Relaxed structures from a DFT study of these cases:
- the reaction N-H* + Ru(EtCp)2 → N-Ru(EtCp)* + EtCpH (Ru(EtCp)2 = bis(ethylcyclopentadienyl)ruthenium) on AlN(0001), with NH2 on three in four of the top Al atoms and NH3 on the rest
- bis(ethylcyclopentadienyl)ruthenium adsorbed on AlN(0001), with NH2 on three in four of the top Al atoms and NH3 on the rest

They can include metastable forms and reference structures, such as a clean host or a free molecule. Learned potentials proposed many of the starting structures, and made any amorphous part.

A slab (Al48C14H54N60Ru), relaxed in r2SCAN+rVV10 with the first 57 atoms held:
177
Lattice="10.7517 0 0 -5.3759 9.3113 0 0 0 32.5" pbc="T T F"
H 1.787 0.009 6
H -0.886 1.552 6
H 1.786 3.095 6
H 7.163 3.113 6
H 4.49 4.656 6
H 1.787 6.216 6
H 7.163 6.199 6
H -0.885 7.759 6
H 1.787 9.303 6
N 7.169 0.002 7.022
N 4.48 1.552 7.023
N 9.854 1.552 7.022
N 1.793 3.106 7.022
N 7.169 3.103 7.022
N -0.896 4.656 7.023
N 4.478 4.656 7.022
N -3.583 6.209 7.023
N 1.793 6.206 7.022
N -0.897 7.76 7.023
N 4.48 7.759 7.023
N -3.583 9.31 7.023
Al 3.621 0.063 7.587
Al 0.896 1.552 7.617
Al 6.199 1.552 7.587
Al 3.62 3.04 7.587
Al -1.755 3.167 7.587
Al 0.823 4.656 7.587
Al 6.272 4.656 7.617
Al -1.755 6.144 7.587
Al 3.62 6.271 7.587
Al 0.896 7.76 7.617
Al 6.199 7.759 7.587
Al 3.621 9.248 7.587
N 3.584 0 9.482
N 8.96 0 9.482
N 0.896 1.552 9.482
N 6.272 1.552 9.482
N -1.792 3.104 9.482
N 3.584 3.104 9.482
N 0.896 4.656 9.482
N 6.272 4.656 9.482
N -1.792 6.208 9.482
N 3.584 6.208 9.482
N -4.48 7.759 9.482
N 0.896 7.759 9.482
Al 1.792 0 10.07
Al 7.168 0 10.07
Al -0.896 1.552 10.07
Al 4.48 1.552 10.07
Al 1.792 3.104 10.07
Al 7.168 3.104 10.07
Al -0.896 4.656 10.07
Al 4.48 4.656 10.07
Al -3.584 6.208 10.07
Al 1.792 6.208 10.07
Al -0.896 7.759 10.07
Al 4.48 7.759 10.07
N 1.792 0.006 11.947
N -0.89 1.553 11.947
N 7.164 3.109 11.947
N 7.164 6.203 11.948
N -0.89 7.758 11.948
N 1.788 9.306 11.947
N 4.479 1.553 11.957
N 1.79 3.104 11.954
N -0.893 4.657 11.957
N 4.481 4.654 11.954
N 1.792 6.21 11.955
N 4.479 7.757 11.956
Al 8.956 0.005 12.553
Al 0.899 1.554 12.581
Al 6.277 1.552 12.558
Al 3.579 3.106 12.572
Al 8.956 3.101 12.555
Al 0.901 4.658 12.574
Al 6.27 4.656 12.582
Al -1.796 6.212 12.559
Al 3.583 6.202 12.571
Al -4.473 7.762 12.555
Al 0.896 7.757 12.586
Al -1.792 9.304 12.559
N 8.955 0.007 14.427
N 6.279 1.551 14.435
N 8.953 3.101 14.431
N -1.801 6.211 14.437
N -4.471 7.767 14.431
N -1.788 9.3 14.438
N 0.9 1.554 14.461
N 3.576 3.098 14.461
N 0.896 4.663 14.465
N 6.268 4.656 14.461
N 3.591 6.204 14.46
N 0.897 7.756 14.468
Al 4.487 1.542 14.979
Al -0.909 4.655 14.98
Al 4.486 7.773 14.969
Al 1.799 0.005 15.068
Al 7.17 0.003 15.075
Al 9.852 1.552 15.058
Al 1.781 3.104 15.095
Al 7.168 3.103 15.073
Al 4.483 4.644 15.091
Al 1.801 6.216 15.097
Al 7.157 6.212 15.063
Al -0.893 7.749 15.076
N 7.106 0.001 16.936
N 1.874 0.072 16.928
N -0.867 1.514 16.916
N 4.522 1.45 16.917
N 1.648 3.142 16.943
N 7.193 3.161 16.935
N 4.5 4.5 16.934
N -1.006 4.672 16.919
N 7.046 6.233 16.921
N 1.905 6.308 16.946
N -0.874 7.64 16.938
N 4.536 7.849 16.901
H 5.367 0.914 17.195
H 3.657 0.974 17.227
H -0.073 2.097 17.192
H 6.301 3.566 17.229
H -1.892 4.208 17.197
H -0.989 5.66 17.23
H 5.375 7.337 17.219
H 1.819 8.34 17.235
H 4.576 8.842 17.197
H 1.088 0.585 17.314
H 4.579 2.393 17.307
H -0.22 4.153 17.312
H 7.027 5.288 17.292
H 3.687 7.422 17.276
H -0.055 8.086 17.338
H 7.877 0.465 17.403
H 9.092 1.963 17.359
H 7.205 2.261 17.399
H 1.763 4.031 17.408
H 3.666 4.149 17.384
H 2.605 5.744 17.406
H -2.909 6.652 17.389
H -1.647 8.128 17.378
H -3.573 8.479 17.384
H 2.014 2.411 17.539
H 4.929 5.19 17.535
H 1.078 6.35 17.527
H 5.847 6.276 19.09
H -0.012 1.129 19.193
H 7.849 5.003 19.518
H 3.368 7.312 19.507
H 2.433 0.08 19.609
H 8.63 2.191 19.621
C 5.366 6.43 20.045
H -2.36 6.594 20.069
H 8.125 0.598 20.197
C 0.43 0.913 20.155
C 4.07 6.995 20.265
C 1.722 0.342 20.378
C -2.513 5.556 20.376
C 8.255 1.643 20.489
H -1.542 5.127 20.63
H 7.276 2.057 20.737
Ru 5.573 8.296 21.161
C 5.959 6.144 21.316
C -0.201 1.121 21.424
C 7.28 5.478 21.559
C 9.216 1.756 21.667
C 3.855 7.063 21.675
C 1.899 0.192 21.786
H 7.098 4.424 21.803
H -1.382 2.816 21.906
H 2.968 7.436 22.164
C 5.019 6.543 22.32
H -2.602 9.105 22.278
C 0.715 0.67 22.429
H -3.012 5.92 22.447
H 8.771 1.306 22.56
H 5.167 6.453 23.386
H 0.537 0.697 23.494

A slab (Al48C14H54N60Ru), relaxed in r2SCAN+rVV10 with the first 57 atoms held:
177
Lattice="10.7517 0 0 -5.3759 9.3113 0 0 0 32.5" pbc="T T F"
H 1.787 0.009 6
H -0.886 1.552 6
H 1.786 3.095 6
H 7.163 3.113 6
H 4.49 4.656 6
H 1.787 6.216 6
H 7.163 6.199 6
H -0.885 7.759 6
H 1.787 9.303 6
N 7.169 0.002 7.022
N 4.48 1.552 7.023
N 9.854 1.552 7.022
N 1.793 3.106 7.022
N 7.169 3.103 7.022
N -0.896 4.656 7.023
N 4.478 4.656 7.022
N -3.583 6.209 7.023
N 1.793 6.206 7.022
N -0.897 7.76 7.023
N 4.48 7.759 7.023
N -3.583 9.31 7.023
Al 3.621 0.063 7.587
Al 0.896 1.552 7.617
Al 6.199 1.552 7.587
Al 3.62 3.04 7.587
Al -1.755 3.167 7.587
Al 0.823 4.656 7.587
Al 6.272 4.656 7.617
Al -1.755 6.144 7.587
Al 3.62 6.271 7.587
Al 0.896 7.76 7.617
Al 6.199 7.759 7.587
Al 3.621 9.248 7.587
N 3.584 0 9.482
N 8.96 0 9.482
N 0.896 1.552 9.482
N 6.272 1.552 9.482
N -1.792 3.104 9.482
N 3.584 3.104 9.482
N 0.896 4.656 9.482
N 6.272 4.656 9.482
N -1.792 6.208 9.482
N 3.584 6.208 9.482
N -4.48 7.759 9.482
N 0.896 7.759 9.482
Al 1.792 0 10.07
Al 7.168 0 10.07
Al -0.896 1.552 10.07
Al 4.48 1.552 10.07
Al 1.792 3.104 10.07
Al 7.168 3.104 10.07
Al -0.896 4.656 10.07
Al 4.48 4.656 10.07
Al -3.584 6.208 10.07
Al 1.792 6.208 10.07
Al -0.896 7.759 10.07
Al 4.48 7.759 10.07
N 1.791 0.006 11.948
N -0.89 1.552 11.947
N 7.164 3.11 11.947
N 7.163 6.204 11.948
N -0.89 7.758 11.948
N 1.789 9.306 11.948
N 4.478 1.554 11.957
N 1.789 3.104 11.953
N -0.894 4.657 11.957
N 4.482 4.655 11.953
N 1.792 6.211 11.955
N 4.479 7.758 11.956
Al 8.956 0.005 12.557
Al 0.897 1.555 12.582
Al 6.278 1.552 12.556
Al 3.579 3.108 12.571
Al 8.956 3.1 12.556
Al 0.901 4.658 12.572
Al 6.269 4.656 12.582
Al -1.797 6.213 12.56
Al 3.584 6.203 12.571
Al -4.475 7.762 12.557
Al 0.896 7.758 12.584
Al -1.793 9.305 12.558
N 8.956 0.007 14.434
N 6.279 1.552 14.431
N 8.954 3.099 14.431
N -1.804 6.212 14.438
N -4.474 7.768 14.434
N -1.789 9.301 14.436
N 0.898 1.556 14.462
N 3.576 3.102 14.459
N 0.896 4.664 14.461
N 6.267 4.657 14.462
N 3.592 6.205 14.459
N 0.896 7.757 14.465
Al 4.487 1.544 14.972
Al -0.909 4.654 14.976
Al 4.484 7.772 14.978
Al 1.799 0.008 15.063
Al 7.168 0.004 15.074
Al 9.852 1.553 15.071
Al 1.781 3.107 15.095
Al 7.169 3.103 15.071
Al 4.482 4.646 15.092
Al 1.802 6.217 15.089
Al 7.155 6.211 15.067
Al -0.894 7.751 15.076
N 7.105 0.009 16.937
N 1.868 0.079 16.923
N -0.863 1.503 16.931
N 4.525 1.45 16.904
N 1.653 3.146 16.942
N 7.194 3.166 16.931
N 4.508 4.513 16.938
N -1.005 4.664 16.91
N 7.042 6.244 16.928
N 1.904 6.314 16.935
N -0.858 7.629 16.934
N 4.534 7.846 16.916
H 5.372 0.915 17.179
H 3.664 0.967 17.211
H -0.065 2.069 17.226
H 6.303 3.568 17.226
H -1.894 4.205 17.19
H -0.977 5.653 17.217
H 5.374 7.333 17.235
H 1.818 8.349 17.239
H 4.575 8.845 17.198
H 1.063 0.57 17.298
H 4.578 2.387 17.306
H -0.223 4.139 17.305
H 7.025 5.304 17.313
H 3.683 7.425 17.294
H -0.045 8.074 17.346
H 7.89 0.467 17.385
H 9.104 1.944 17.395
H 7.216 2.269 17.4
H 1.768 4.035 17.407
H 3.677 4.167 17.397
H 2.591 5.747 17.41
H -2.905 6.669 17.374
H -1.629 8.057 17.433
H -3.561 8.479 17.366
H 2.026 2.413 17.53
H 4.953 5.204 17.526
H 1.066 6.377 17.496
H 2.939 0.17 19.13
H -2.503 5.783 19.311
H 0.202 5.928 19.385
H 5.615 0.278 19.525
H 0.566 0.109 19.575
C 3.443 0.183 20.085
C -1.888 5.843 20.195
C -0.461 5.91 20.236
C 4.856 0.245 20.294
H 6.227 7.822 20.273
C -4.879 8.832 20.493
H 4.818 8.779 20.768
Ru -1.286 7.704 21.165
C 2.793 0.144 21.361
C -2.362 5.85 21.542
C 1.319 0.146 21.615
C -0.061 5.955 21.606
C 5.089 0.251 21.703
H 0.987 1.182 21.771
H 7.356 5.796 21.851
H 0.957 6.01 21.962
H 6.053 0.297 22.186
C 3.82 0.19 22.359
C -1.236 5.92 22.425
H -4.249 8.933 22.557
H 3.654 0.19 23.426
C -1.292 5.867 23.918
H -1.284 4.815 24.23
H -2.254 6.273 24.243
H -0.117 7.645 24.28
H 0.811 6.149 24.387
C -0.154 6.606 24.611
H -0.282 6.589 25.695

A slab (Al48C14H54N60Ru), relaxed in r2SCAN+rVV10 with the first 57 atoms held:
177
Lattice="10.7517 0 0 -5.3759 9.3113 0 0 0 32.5" pbc="T T F"
H 1.787 0.009 6
H -0.886 1.552 6
H 1.786 3.095 6
H 7.163 3.113 6
H 4.49 4.656 6
H 1.787 6.216 6
H 7.163 6.199 6
H -0.885 7.759 6
H 1.787 9.303 6
N 7.169 0.002 7.022
N 4.48 1.552 7.023
N 9.854 1.552 7.022
N 1.793 3.106 7.022
N 7.169 3.103 7.022
N -0.896 4.656 7.023
N 4.478 4.656 7.022
N -3.583 6.209 7.023
N 1.793 6.206 7.022
N -0.897 7.76 7.023
N 4.48 7.759 7.023
N -3.583 9.31 7.023
Al 3.621 0.063 7.587
Al 0.896 1.552 7.617
Al 6.199 1.552 7.587
Al 3.62 3.04 7.587
Al -1.755 3.167 7.587
Al 0.823 4.656 7.587
Al 6.272 4.656 7.617
Al -1.755 6.144 7.587
Al 3.62 6.271 7.587
Al 0.896 7.76 7.617
Al 6.199 7.759 7.587
Al 3.621 9.248 7.587
N 3.584 0 9.482
N 8.96 0 9.482
N 0.896 1.552 9.482
N 6.272 1.552 9.482
N -1.792 3.104 9.482
N 3.584 3.104 9.482
N 0.896 4.656 9.482
N 6.272 4.656 9.482
N -1.792 6.208 9.482
N 3.584 6.208 9.482
N -4.48 7.759 9.482
N 0.896 7.759 9.482
Al 1.792 0 10.07
Al 7.168 0 10.07
Al -0.896 1.552 10.07
Al 4.48 1.552 10.07
Al 1.792 3.104 10.07
Al 7.168 3.104 10.07
Al -0.896 4.656 10.07
Al 4.48 4.656 10.07
Al -3.584 6.208 10.07
Al 1.792 6.208 10.07
Al -0.896 7.759 10.07
Al 4.48 7.759 10.07
N 1.791 0.007 11.946
N 7.163 6.203 11.946
N -0.889 7.757 11.946
N 7.163 -0.001 11.952
N -0.893 1.549 11.952
N 4.48 1.554 11.957
N 1.786 3.103 11.951
N 7.169 3.109 11.951
N -0.894 4.655 11.958
N 4.483 4.652 11.952
N 1.794 6.212 11.951
N 4.478 7.759 11.958
Al 8.954 0.003 12.566
Al 0.895 1.554 12.581
Al 6.277 1.557 12.566
Al 3.575 3.107 12.566
Al 8.96 3.098 12.567
Al 0.902 4.661 12.568
Al 6.271 4.655 12.583
Al -1.798 6.211 12.554
Al 3.585 6.199 12.567
Al -4.473 7.762 12.552
Al 0.898 7.759 12.582
Al -1.791 9.304 12.552
N 6.274 1.567 14.449
N -1.804 6.212 14.429
N -4.47 7.767 14.427
N -1.787 9.299 14.426
N 0.895 1.553 14.459
N -1.784 3.097 14.451
N 3.563 3.098 14.451
N 0.902 4.675 14.454
N 6.27 4.656 14.462
N 3.597 6.193 14.453
N 0.899 7.76 14.461
N 3.573 9.308 14.45
Al 4.474 1.545 14.971
Al -0.9 4.665 14.974
Al 4.489 7.758 14.97
Al 1.803 0.003 15.057
Al 7.154 0.01 15.085
Al 9.857 1.538 15.085
Al 1.768 3.109 15.086
Al 7.178 3.114 15.09
Al 4.485 4.63 15.084
Al 1.81 6.225 15.085
Al 7.16 6.213 15.064
Al -0.895 7.75 15.063
N 7.003 0.049 16.927
N 1.879 0.105 16.915
N 9.893 1.393 16.929
N 4.424 1.466 16.903
N 1.58 3.164 16.928
N 7.3 3.219 16.935
N 4.541 4.444 16.924
N -0.939 4.75 16.906
N 7.042 6.23 16.927
N 1.951 6.358 16.93
N -0.85 7.633 16.922
N 4.587 7.748 16.902
H 1.028 0.579 17.217
H 5.214 0.886 17.213
H 3.52 1.023 17.174
H -1.835 4.355 17.219
H 7.077 5.262 17.244
H -0.874 5.756 17.176
H 5.426 7.19 17.173
H -0.027 8.136 17.25
H 4.69 8.718 17.221
H 4.515 2.418 17.27
H -0.16 4.198 17.277
H 3.724 7.347 17.278
H 9.071 1.107 17.44
H -0.351 2.102 17.445
H 7.956 2.625 17.419
H 1.798 4.035 17.391
H 3.696 4.203 17.423
H 2.604 5.744 17.397
H -2.926 6.667 17.399
H -1.616 8.087 17.405
H -3.522 8.531 17.406
H 1.97 8.547 17.421
H 7.207 0.887 17.45
H 1.889 2.4 17.515
H 6.442 3.301 17.466
H 5.084 5.082 17.489
H 1.125 6.455 17.507
H 0.015 0.545 19.127
H 2.378 7.716 19.224
H 4.417 5.874 19.485
H -4.135 7.405 19.52
H -2.273 9.108 19.546
H 2.222 4.607 19.608
H 3.615 3.525 19.781
H -1.658 7.476 19.845
C 0.049 0.516 20.205
C 3.075 4.354 20.244
C -2.291 8.27 20.248
C 2.474 7.69 20.299
C 3.982 5.571 20.444
C -3.727 7.783 20.463
H -1.215 2.272 20.793
H 6.565 0.084 20.975
C 3.243 6.728 21.031
C -4.613 8.865 20.989
C -0.604 1.431 21.086
H 4.823 5.305 21.091
H 2.672 4.004 21.196
H -3.73 6.94 21.161
H -1.85 8.611 21.187
C 1.841 8.572 21.226
Ru 4.008 8.729 21.448
C -0.294 1.044 22.426
C 3.07 7.024 22.422
C -4.828 9.203 22.365
C 2.21 8.159 22.542
H 3.517 6.476 23.238
H -4.418 8.671 23.211
H -0.632 1.538 23.324
H 1.894 8.621 23.465

A slab (Al48C14H54N60Ru), relaxed in r2SCAN+rVV10 with the first 57 atoms held:
177
Lattice="10.7517 0 0 -5.3759 9.3113 0 0 0 32.5" pbc="T T F"
H 1.787 0.009 6
H -0.886 1.552 6
H 1.786 3.095 6
H 7.163 3.113 6
H 4.49 4.656 6
H 1.787 6.216 6
H 7.163 6.199 6
H -0.885 7.759 6
H 1.787 9.303 6
N 7.169 0.002 7.022
N 4.48 1.552 7.023
N 9.854 1.552 7.022
N 1.793 3.106 7.022
N 7.169 3.103 7.022
N -0.896 4.656 7.023
N 4.478 4.656 7.022
N -3.583 6.209 7.023
N 1.793 6.206 7.022
N -0.897 7.76 7.023
N 4.48 7.759 7.023
N -3.583 9.31 7.023
Al 3.621 0.063 7.587
Al 0.896 1.552 7.617
Al 6.199 1.552 7.587
Al 3.62 3.04 7.587
Al -1.755 3.167 7.587
Al 0.823 4.656 7.587
Al 6.272 4.656 7.617
Al -1.755 6.144 7.587
Al 3.62 6.271 7.587
Al 0.896 7.76 7.617
Al 6.199 7.759 7.587
Al 3.621 9.248 7.587
N 3.584 0 9.482
N 8.96 0 9.482
N 0.896 1.552 9.482
N 6.272 1.552 9.482
N -1.792 3.104 9.482
N 3.584 3.104 9.482
N 0.896 4.656 9.482
N 6.272 4.656 9.482
N -1.792 6.208 9.482
N 3.584 6.208 9.482
N -4.48 7.759 9.482
N 0.896 7.759 9.482
Al 1.792 0 10.07
Al 7.168 0 10.07
Al -0.896 1.552 10.07
Al 4.48 1.552 10.07
Al 1.792 3.104 10.07
Al 7.168 3.104 10.07
Al -0.896 4.656 10.07
Al 4.48 4.656 10.07
Al -3.584 6.208 10.07
Al 1.792 6.208 10.07
Al -0.896 7.759 10.07
Al 4.48 7.759 10.07
N 1.792 0.006 11.948
N -0.889 1.551 11.947
N 7.165 3.11 11.947
N 7.163 6.204 11.948
N -0.891 7.758 11.948
N 1.788 9.305 11.947
N 4.477 1.553 11.956
N 1.79 3.103 11.954
N -0.894 4.658 11.957
N 4.482 4.654 11.954
N 1.793 6.21 11.954
N 4.48 7.757 11.957
Al 8.957 0.004 12.555
Al 0.899 1.553 12.583
Al 6.277 1.552 12.553
Al 3.58 3.107 12.572
Al 8.958 3.099 12.553
Al 0.902 4.658 12.571
Al 6.27 4.658 12.583
Al -1.798 6.212 12.56
Al 3.584 6.202 12.571
Al -4.473 7.762 12.56
Al 0.895 7.757 12.583
Al -1.792 9.305 12.56
N 8.955 0.006 14.431
N 6.278 1.551 14.426
N 8.958 3.098 14.426
N -1.804 6.211 14.439
N -4.471 7.769 14.439
N -1.787 9.301 14.44
N 0.9 1.554 14.463
N 3.577 3.1 14.462
N 0.897 4.664 14.461
N 6.267 4.658 14.463
N 3.591 6.204 14.46
N 0.895 7.755 14.463
Al 4.49 1.543 14.978
Al -0.909 4.654 14.973
Al 4.485 7.772 14.975
Al 1.802 0.008 15.075
Al 7.165 0.004 15.066
Al 9.852 1.551 15.064
Al 1.781 3.107 15.092
Al 7.171 3.1 15.062
Al 4.484 4.645 15.092
Al 1.801 6.218 15.091
Al 7.156 6.211 15.076
Al -0.894 7.748 15.076
N 7.08 0.001 16.923
N 1.886 0.091 16.937
N -0.844 1.493 16.92
N 4.537 1.463 16.915
N 1.649 3.151 16.943
N 7.203 3.198 16.906
N 4.512 4.519 16.941
N -1.002 4.671 16.905
N 1.908 6.316 16.94
N 7.048 6.254 16.941
N -0.868 7.639 16.94
N 4.546 7.853 16.912
H 5.385 0.922 17.183
H 3.674 0.993 17.235
H -0.054 2.074 17.207
H 6.314 3.587 17.22
H -1.898 4.216 17.179
H -0.975 5.657 17.218
H 5.39 7.34 17.225
H 1.845 8.352 17.238
H 4.593 8.857 17.178
H 1.081 0.581 17.315
H 4.608 2.408 17.297
H -0.225 4.14 17.301
H 7.045 5.313 17.325
H 3.697 7.437 17.298
H -0.042 8.092 17.318
H 7.798 0.531 17.4
H 9.127 1.9 17.42
H 1.781 4.046 17.392
H 3.683 4.186 17.411
H 2.614 5.757 17.395
H -2.89 6.676 17.375
H -1.63 8.142 17.383
H -3.535 8.497 17.392
H 2.05 2.423 17.519
H 7.315 2.368 17.472
H 4.974 5.209 17.518
H 1.082 6.357 17.522
H 3.468 9.291 19.233
H 0.353 0.95 19.52
H -0.48 3.193 19.825
H -2.273 5.206 19.837
C -1.546 3.09 19.969
C 8.258 4.159 19.981
C 9.097 0.476 20.178
C 8.508 1.854 20.171
C 6.964 3.594 20.189
H 6.033 4.139 20.231
C 7.117 2.179 20.307
C -0.143 0.455 20.357
H 5.607 8.742 20.403
H 6.321 1.464 20.458
H 3.239 9.197 20.963
H 0.147 0.97 21.276
Ru 8.227 3.151 21.912
H 7.126 0.01 22.76
H 9.61 0.298 23.28
H -1.201 5.304 23.393
H -0.063 2.858 23.464
C -1.717 4.367 23.533
C -1.117 3.071 23.569
C 7.63 4.202 23.728
C 2.186 9.105 23.738
C 8.61 2.096 23.79
H 6.896 4.992 23.761
H 2.408 8.039 23.79
C 7.369 2.807 23.886
C 8.819 0.624 23.962
H 6.4 2.365 24.054
H 6.805 0.011 24.494
H 9.198 0.438 24.975

A slab (Al48C14H54N60Ru), relaxed in r2SCAN+rVV10 with the first 57 atoms held:
177
Lattice="10.7517 0 0 -5.3759 9.3113 0 0 0 32.5" pbc="T T F"
H 1.787 0.009 6
H -0.886 1.552 6
H 1.786 3.095 6
H 7.163 3.113 6
H 4.49 4.656 6
H 1.787 6.216 6
H 7.163 6.199 6
H -0.885 7.759 6
H 1.787 9.303 6
N 7.169 0.002 7.022
N 4.48 1.552 7.023
N 9.854 1.552 7.022
N 1.793 3.106 7.022
N 7.169 3.103 7.022
N -0.896 4.656 7.023
N 4.478 4.656 7.022
N -3.583 6.209 7.023
N 1.793 6.206 7.022
N -0.897 7.76 7.023
N 4.48 7.759 7.023
N -3.583 9.31 7.023
Al 3.621 0.063 7.587
Al 0.896 1.552 7.617
Al 6.199 1.552 7.587
Al 3.62 3.04 7.587
Al -1.755 3.167 7.587
Al 0.823 4.656 7.587
Al 6.272 4.656 7.617
Al -1.755 6.144 7.587
Al 3.62 6.271 7.587
Al 0.896 7.76 7.617
Al 6.199 7.759 7.587
Al 3.621 9.248 7.587
N 3.584 0 9.482
N 8.96 0 9.482
N 0.896 1.552 9.482
N 6.272 1.552 9.482
N -1.792 3.104 9.482
N 3.584 3.104 9.482
N 0.896 4.656 9.482
N 6.272 4.656 9.482
N -1.792 6.208 9.482
N 3.584 6.208 9.482
N -4.48 7.759 9.482
N 0.896 7.759 9.482
Al 1.792 0 10.07
Al 7.168 0 10.07
Al -0.896 1.552 10.07
Al 4.48 1.552 10.07
Al 1.792 3.104 10.07
Al 7.168 3.104 10.07
Al -0.896 4.656 10.07
Al 4.48 4.656 10.07
Al -3.584 6.208 10.07
Al 1.792 6.208 10.07
Al -0.896 7.759 10.07
Al 4.48 7.759 10.07
N 1.791 0.008 11.945
N 7.163 6.203 11.945
N -0.889 7.758 11.945
N -0.892 1.549 11.952
N 4.481 1.554 11.958
N 1.787 3.103 11.952
N 7.169 3.108 11.951
N -0.894 4.654 11.957
N 4.483 4.652 11.951
N 1.793 6.213 11.951
N 4.477 7.759 11.958
N 1.788 9.309 11.952
Al 8.953 0.004 12.567
Al 0.895 1.554 12.583
Al 6.278 1.555 12.567
Al 3.576 3.107 12.567
Al 8.961 3.097 12.566
Al 0.903 4.662 12.568
Al 6.27 4.654 12.58
Al -1.796 6.212 12.551
Al 3.584 6.199 12.567
Al -4.473 7.764 12.55
Al 0.898 7.759 12.584
Al -1.792 9.304 12.554
N -1.801 6.213 14.425
N -4.469 7.77 14.423
N -1.789 9.299 14.429
N 0.896 1.554 14.462
N 6.275 1.563 14.452
N -1.782 3.097 14.45
N 3.565 3.099 14.453
N 0.902 4.675 14.454
N 6.27 4.654 14.457
N 3.596 6.192 14.452
N 0.898 7.758 14.465
N 3.572 9.309 14.452
Al 4.475 1.544 14.97
Al -0.9 4.665 14.97
Al 4.49 7.758 14.966
Al 1.801 0.005 15.064
Al 7.155 0.004 15.092
Al 9.858 1.539 15.09
Al 1.768 3.11 15.086
Al 7.18 3.114 15.085
Al 4.487 4.632 15.084
Al 1.81 6.223 15.091
Al 7.161 6.215 15.051
Al -0.897 7.749 15.065
N 1.877 0.098 16.927
N 7.004 0.051 16.938
N 9.89 1.396 16.933
N 4.424 1.471 16.903
N 1.579 3.17 16.93
N 7.296 3.219 16.931
N 4.537 4.445 16.929
N -0.944 4.751 16.903
N 7.045 6.229 16.907
N 1.937 6.356 16.934
N -0.862 7.642 16.93
N 4.596 7.747 16.886
H 1.03 0.572 17.241
H 5.216 0.893 17.214
H 3.523 1.025 17.178
H -1.84 4.354 17.214
H 7.074 5.259 17.219
H -0.881 5.755 17.177
H 5.43 7.186 17.165
H -0.034 8.145 17.248
H 4.718 8.711 17.214
H 4.514 2.424 17.27
H -0.165 4.199 17.273
H 3.741 7.363 17.292
H 7.201 0.91 17.43
H 9.079 1.082 17.442
H 7.953 2.627 17.417
H 1.789 4.049 17.383
H 3.668 4.21 17.39
H 2.603 5.785 17.433
H -2.925 6.664 17.382
H -1.628 8.124 17.386
H -3.544 8.512 17.397
H -0.349 2.088 17.463
H 1.901 2.409 17.513
H 6.431 3.296 17.45
H 5.025 5.13 17.493
H 1.118 6.491 17.511
H 1.987 8.569 17.456
H 6.335 4.751 19.227
H -2.401 6.14 19.641
H 10.281 0.483 19.876
H -3.696 8.185 19.942
C 6.028 7.862 20.012
C 4.886 8.72 19.983
C 3.719 7.903 20.099
H 2.695 8.248 20.103
C 6.434 5.275 20.185
C 4.149 6.543 20.204
C 5.582 6.507 20.152
H 3.505 5.68 20.306
C -2.843 5.548 20.446
H -2.282 4.614 20.511
H 6.041 4.591 20.943
H -2.705 6.098 21.379
Ru 4.941 7.674 21.889
H 4.384 4.379 22.568
H 6.726 5.077 23.312
H 0.412 0.671 23.466
H 5.17 3.193 23.623
C 4.768 4.206 23.576
H -3.432 7.764 23.574
C 6.241 7.794 23.628
C 5.431 8.969 23.572
C 4.067 8.564 23.677
H 3.207 9.216 23.665
C 5.387 6.653 23.77
C 4.039 7.141 23.799
C 5.836 5.234 23.929
H 3.151 6.536 23.894
H 3.925 4.259 24.266
H 6.157 5.078 24.966
